Relaxed crystal structures

Al2MoO6 (P42/mnm), relaxed in PBE0:
{"group": "P4_2/mnm", "cell": {"a": 4.478, "c": 8.54}, "sites": [["Mo", "2a", 0, 0, 0], ["Al", "4e", 0, 0, 0.3362], ["O", "4f", 0.3041, 0.3041, 0], ["O", "8j", 0.303, 0.303, 0.3349]]}
